Relaxed point defects in Nb2O5 (C2/m)

Each is one defect in a periodic cell, named by the atoms that it adds and removes. Nearby atoms may have rearranged, and its site needn't be the most stable one. Unless it was free, the lattice is the bulk crystal's, which may come from another functional.

Li in place of one Nb atom (LiNb17O45), loosely relaxed in HSE06:
63
Lattice="-6.5012 -5.7359 3.9744 6.5012 -5.7359 -3.9744 6.3404 -5.7359 7.9721" pbc="T T T"
O 4.737 -5.901 -2.036
Nb 4.615 -9.644 -0.232
Nb 4.583 -5.822 -0.245
O 6.531 -5.833 -0.056
O 0.133 -10.927 -0.025
O 6.463 -9.522 -0.005
O 3.948 -7.758 0.003
O 2.458 -5.76 -0.017
O 4.119 -3.946 -0.033
O 0.008 -3.761 0.013
O 1.994 -9.611 0.057
Nb 1.817 -7.564 0.316
Nb 1.93 -3.806 0.298
O 0.973 -10.259 0.888
O 4.408 -9.584 1.947
O -1.95 -7.731 1.949
O 8.317 -9.593 2.046
O 4.621 -5.872 1.951
O -2.012 -3.896 1.957
O 1.891 -7.63 2.095
O 1.865 -4.044 2.079
Nb 4.56 -13.409 3.738
Nb 4.517 -9.572 3.732
Nb -1.976 -7.644 3.733
Nb 4.532 -5.776 3.736
Nb 11.006 -11.407 3.808
O 2.346 -13.4 3.922
O 3.957 -11.516 3.907
Li -4.468 -5.98 3.875
O 6.425 -13.243 4.05
O 8.903 -11.463 4.023
O 2.298 -9.625 3.979
O 6.39 -9.601 3.957
O 10.43 -9.539 4.004
O 4.023 -7.692 4.019
O -0.046 -7.645 4.011
O -2.32 -5.764 4.011
O 4.012 -3.865 3.99
O 2.389 -5.78 4.095
O -4.004 -7.765 4.163
Nb 1.869 -3.847 4.24
Nb 8.288 -9.545 4.273
Nb 1.802 -7.68 4.289
Nb 1.855 -11.509 4.372
O 4.437 -13.45 5.933
O 4.406 -9.645 5.931
O -1.882 -7.814 5.943
O 8.234 -9.622 6.05
O 4.648 -5.836 6.021
O 8.3 -13.421 6.08
O 1.802 -11.548 6.111
O 1.837 -7.734 6.073
Nb 4.43 -13.335 7.718
Nb 4.489 -9.529 7.723
O 2.265 -13.402 7.987
O 6.295 -13.124 7.991
O 3.917 -11.466 7.971
O -0.116 -11.379 8.011
O 2.285 -9.541 8.036
O 3.993 -7.646 7.977
Nb 1.78 -11.448 8.312
Nb 1.819 -7.64 8.275
O 1.805 -11.625 10.034

Li in place of one Nb atom (LiNb17O45, charge -1, atomic moments summing to 0.8 μB), loosely relaxed in HSE06:
63
Lattice="-6.5012 -5.7359 3.9744 6.5012 -5.7359 -3.9744 6.3404 -5.7359 7.9721" pbc="T T T"
O 4.618 -5.814 -2.066
Nb 4.487 -9.601 -0.275
Nb 4.584 -5.755 -0.272
O 2.49 -9.489 0.049
O 6.438 -9.495 0.027
O 4.109 -7.62 0.036
O 2.47 -5.751 0.007
O 4.103 -3.883 0
O 0.048 -11.31 0.185
Nb 1.947 -7.688 0.287
Nb 1.944 -3.808 0.29
O 0.605 -10.877 1.288
O -1.962 -7.69 1.919
O -1.927 -3.803 1.914
O 4.557 -9.532 1.954
O 4.615 -5.752 1.965
O 8.325 -9.547 2.063
O 1.901 -7.573 2.079
O 1.889 -3.957 2.081
Nb 4.51 -13.42 3.729
Nb 4.506 -9.558 3.725
Nb -2.011 -7.635 3.706
Nb 4.517 -5.75 3.74
Nb 10.883 -11.487 3.769
O 2.314 -13.378 3.927
O 0.028 -11.512 3.916
O 3.941 -11.492 3.877
O 2.31 -9.603 3.935
O 6.388 -13.363 4.045
O 8.821 -11.482 3.95
O 6.385 -9.603 4.035
O 10.44 -9.558 3.959
O -0.065 -7.722 3.987
O 4.009 -7.666 4.005
Li -4.389 -5.774 3.973
O -2.247 -5.751 3.99
O 4.01 -3.842 4.012
O -4.025 -7.732 4.093
O 2.355 -5.754 4.088
Nb 1.777 -7.67 4.239
Nb 1.775 -3.833 4.243
Nb 8.276 -9.54 4.26
Nb 1.853 -11.49 4.363
O 4.39 -13.336 5.928
O 4.399 -9.652 5.923
O -1.93 -7.729 5.932
O 8.33 -13.326 6.033
O 8.322 -9.632 6.037
O 1.817 -7.703 6.034
O 4.691 -5.779 5.993
O 1.823 -11.489 6.103
Nb 4.499 -13.384 7.717
Nb 4.495 -9.591 7.712
O 6.359 -13.392 7.934
O 6.36 -9.557 7.932
O 3.949 -7.679 7.923
O 2.267 -13.397 8.017
O -0.103 -11.468 7.989
O 3.956 -11.487 8.019
O 2.28 -9.571 8.031
Nb 1.779 -7.685 8.233
Nb 1.776 -11.484 8.34
O 1.756 -11.504 10.077

Li in place of one Nb atom (LiNb17O45, charge -2), loosely relaxed in HSE06:
63
Lattice="-6.5012 -5.7359 3.9744 6.5012 -5.7359 -3.9744 6.3404 -5.7359 7.9721" pbc="T T T"
O 4.544 -5.757 -2.065
Nb 4.412 -9.666 -0.321
Nb 4.56 -5.766 -0.266
O 3.987 -7.64 -0.033
O 6.416 -5.794 0.033
O 2.348 -5.698 0.032
O 4.076 -3.891 0.013
O 6.421 -9.412 0.052
O 2.356 -9.608 0.188
Nb 1.877 -7.543 0.253
Nb 1.946 -3.694 0.261
O 4.532 -9.488 1.934
O -1.925 -7.607 1.924
O -1.673 -3.704 1.908
O 1.764 -11.566 1.98
O 1.884 -7.737 2.026
O 4.501 -5.79 2.014
O 8.342 -9.544 2.081
O 1.9 -3.78 2.053
O -3.895 -4.627 2.948
Nb 4.486 -13.451 3.746
Nb 1.812 -11.515 3.716
Nb 11.022 -11.495 3.713
Nb 4.48 -9.574 3.707
Nb -1.945 -7.624 3.721
Nb 4.495 -5.765 3.809
O 4.007 -11.499 3.877
O -3.963 -7.643 3.932
O 2.352 -13.409 4.008
O 8.616 -11.499 4.041
O 2.366 -9.608 3.963
O 10.439 -9.551 3.981
O 6.373 -9.509 4.037
O -0.032 -8.019 3.966
O 3.954 -7.671 4.011
O 2.19 -5.777 3.972
O 3.989 -3.87 4.011
Li -4.805 -5.933 4.124
O -1.758 -5.778 4.075
Nb 8.253 -9.575 4.242
O 6.404 -5.752 4.157
Nb 1.715 -3.841 4.247
Nb 1.774 -7.699 4.264
O 1.736 -11.472 5.947
O 4.447 -9.592 5.95
O -1.956 -7.743 5.945
O 4.198 -5.767 5.889
O 4.398 -13.324 5.953
O 8.354 -9.569 6.024
O 8.284 -13.507 6.075
O 1.773 -7.753 6.059
Nb 4.444 -13.399 7.743
Nb 1.762 -11.46 7.69
Nb 4.502 -9.551 7.743
O 6.27 -5.83 7.68
O 6.319 -13.298 7.945
O 6.395 -9.517 7.874
O 3.889 -7.676 7.95
O 3.9 -11.456 7.987
O 2.265 -9.607 8.041
O -0.13 -7.73 8.039
O 2.247 -13.334 8.062
Nb 1.758 -7.655 8.254

Li in place of one Nb atom (LiNb17O45, charge -3, atomic moments summing to 0.8 μB), loosely relaxed in HSE06:
63
Lattice="-6.5012 -5.7359 3.9744 6.5012 -5.7359 -3.9744 6.3404 -5.7359 7.9721" pbc="T T T"
O 4.519 -5.732 -2.048
Nb 4.469 -9.594 -0.266
Nb 4.538 -5.741 -0.254
O 2.482 -9.512 0.049
O 6.428 -9.372 0.021
O 4.059 -7.611 0.024
O 6.427 -5.832 0.046
O 2.39 -5.734 0.01
O 4.08 -3.866 0.021
O 0.014 -3.817 -0.003
Nb 1.926 -7.701 0.277
Nb 1.929 -3.779 0.279
O -1.946 -7.649 1.916
O -1.926 -3.791 1.92
O 4.562 -9.512 1.952
O 4.46 -5.726 1.982
O 1.924 -11.363 2.109
O 8.32 -9.526 2.059
O 1.865 -7.612 2.069
O 1.88 -3.84 2.072
Nb 4.51 -13.407 3.727
Nb 11.059 -11.478 3.734
Nb 4.503 -9.559 3.728
Nb -2.039 -7.616 3.706
Nb 4.502 -5.747 3.782
O 2.346 -13.372 3.957
O 4.062 -11.477 3.987
O 8.67 -11.472 4.006
O 2.358 -9.577 3.968
O 10.446 -9.555 3.984
O 6.395 -9.512 4.007
O -0.077 -7.877 3.978
O -4.014 -7.697 4.035
O 3.964 -7.651 3.981
O 6.381 -5.754 3.99
O -2.046 -5.734 3.994
O 2.224 -5.742 4.014
O 3.966 -3.828 3.979
Li -4.683 -5.705 4.104
Nb 1.808 -11.492 4.202
Nb 1.752 -7.677 4.235
Nb 1.759 -3.83 4.239
Nb 8.285 -9.568 4.252
O 4.462 -13.387 5.919
O 4.487 -9.535 5.921
O -1.927 -7.677 5.925
O 4.359 -5.726 5.882
O 8.283 -13.375 6.04
O 1.85 -11.435 6.012
O 8.292 -9.54 6.039
O 1.785 -7.66 6.031
Nb 4.477 -13.401 7.71
Nb 4.479 -9.553 7.712
O 3.979 -11.47 7.945
O 6.293 -5.773 7.902
O 2.304 -13.385 7.958
O 6.347 -13.411 7.958
O 2.313 -9.555 7.971
O -0.109 -7.746 7.995
O 3.932 -7.656 7.95
Nb 1.796 -11.475 8.235
Nb 1.787 -7.648 8.228
O 1.842 -11.463 9.983

Li in place of one Nb atom (LiNb17O45, charge -4), loosely relaxed in HSE06:
63
Lattice="-6.5012 -5.7359 3.9744 6.5012 -5.7359 -3.9744 6.3404 -5.7359 7.9721" pbc="T T T"
O 4.525 -5.737 -2.042
Nb 4.443 -9.595 -0.259
Nb 4.523 -5.737 -0.241
O 2.471 -9.536 0.039
O 6.415 -9.327 0.026
O 0.014 -7.687 0.029
O 4.053 -7.616 0.016
O 2.336 -5.736 0.011
O 4.053 -3.858 0.015
O 0.014 -3.784 0.029
O 6.361 -5.738 0.111
Nb 1.913 -7.707 0.28
Nb 1.913 -3.766 0.28
O -1.904 -7.65 1.929
O -1.904 -3.82 1.929
O 4.572 -9.496 1.964
O 4.362 -5.736 1.98
O 8.307 -9.621 2.067
O 1.895 -7.645 2.076
O 1.894 -3.829 2.076
O 1.839 -11.473 2.201
Nb 4.493 -13.405 3.743
Nb 11.078 -11.473 3.743
Nb 4.493 -9.542 3.742
Nb -2.057 -7.614 3.716
Nb 4.465 -5.737 3.777
Nb 1.784 -11.474 4.002
O 4.093 -11.473 3.963
O 8.672 -11.473 4.049
O 10.452 -9.559 3.997
O 6.4 -9.456 4.002
O -0.085 -7.882 3.998
O -4.03 -7.673 4.014
O 3.965 -7.639 4.003
O -2.048 -5.737 4.037
O 2.195 -5.737 3.983
O 6.334 -5.736 3.951
O 3.965 -3.835 4.003
O 2.391 -13.407 4.051
O 2.392 -9.539 4.053
Nb 1.743 -7.667 4.246
Li -4.673 -5.737 4.195
Nb 1.742 -3.809 4.246
Nb 8.283 -9.566 4.25
O 4.573 -13.426 5.929
O 4.573 -9.518 5.929
O -1.927 -7.714 5.938
O 4.318 -5.737 5.9
O 8.285 -13.403 6.043
O 1.875 -11.473 5.983
O 8.284 -9.542 6.043
O 1.805 -7.589 6.042
Nb 4.47 -13.396 7.715
Nb 4.47 -9.548 7.714
O 2.333 -13.412 7.917
O 4.022 -11.472 7.907
O 2.334 -9.533 7.918
O 6.32 -5.737 7.859
Nb 1.765 -11.472 8.047
O -0.101 -7.754 7.978
O 3.95 -7.65 7.971
Nb 1.781 -7.643 8.225
O 1.872 -11.473 9.819
